Relaxed point defects in MgZn3Te4 (P-43m)

Each is one defect in a periodic cell, named by the atoms that it adds and removes. Nearby atoms may have rearranged, and its site needn't be the most stable one. Unless it was free, the lattice is the bulk crystal's, which may come from another functional.

Te in place of one Mg atom (Mg5Te25Zn18, charge +4), relaxed in r2SCAN+rVV10:
48
Lattice="-6.1753 -6.1753 6.1753 -6.1753 6.1753 6.1753 -6.1753 0 -12.3507" pbc="T T T"
Zn -9.309 0.127 -9.188
Te -7.761 1.623 -7.722
Zn -9.182 -3.011 -6.295
Mg -6.19 -0.01 -6.115
Zn -9.185 3.068 -6.025
Te -13.941 -1.579 -4.564
Te -7.797 -1.623 -4.564
Te -10.738 1.556 -4.594
Te -10.654 -4.517 -4.527
Zn -3.19 -0.14 -3.162
Zn -9.242 -0.006 -3.06
Zn -6.173 3.045 -3.057
Zn -12.41 -3.031 -3.02
Zn -12.172 3.057 -3.05
Te -7.767 -4.583 -1.627
Te -16.879 -1.637 -1.645
Te -10.722 -1.631 -1.601
Te -4.669 -1.566 -1.577
Te -13.896 1.626 -1.639
Te -7.774 1.587 -1.578
Te -10.767 4.622 -1.553
Zn -9.262 -3.155 -0.009
Mg -12.287 0.014 -0.042
Mg -6.235 0.011 0.049
Zn -9.262 3.074 -0.009
Te -7.756 4.618 1.549
Te -10.751 -4.585 1.62
Te -13.854 -1.57 1.579
Te -7.804 -1.641 1.601
Te -1.65 -1.644 1.645
Te -10.745 1.596 1.573
Te -4.618 1.625 1.632
Zn -6.104 -3.04 3.008
Zn -9.287 -0.009 3.049
Zn -6.339 3.056 3.038
Zn -12.344 3.054 3.053
Zn -15.335 -0.137 3.158
Te -7.864 -4.52 4.514
Te -10.739 -1.613 4.559
Te -4.591 -1.577 4.557
Te -7.782 1.556 4.581
Zn -9.337 3.06 6.012
Mg -12.34 -0.004 6.112
Te -6.181 -6.164 6.179
Mg -6.176 0.021 6.173
Zn -9.347 -3.011 6.273
Te -10.754 1.618 7.714
Zn -9.214 0.126 9.19
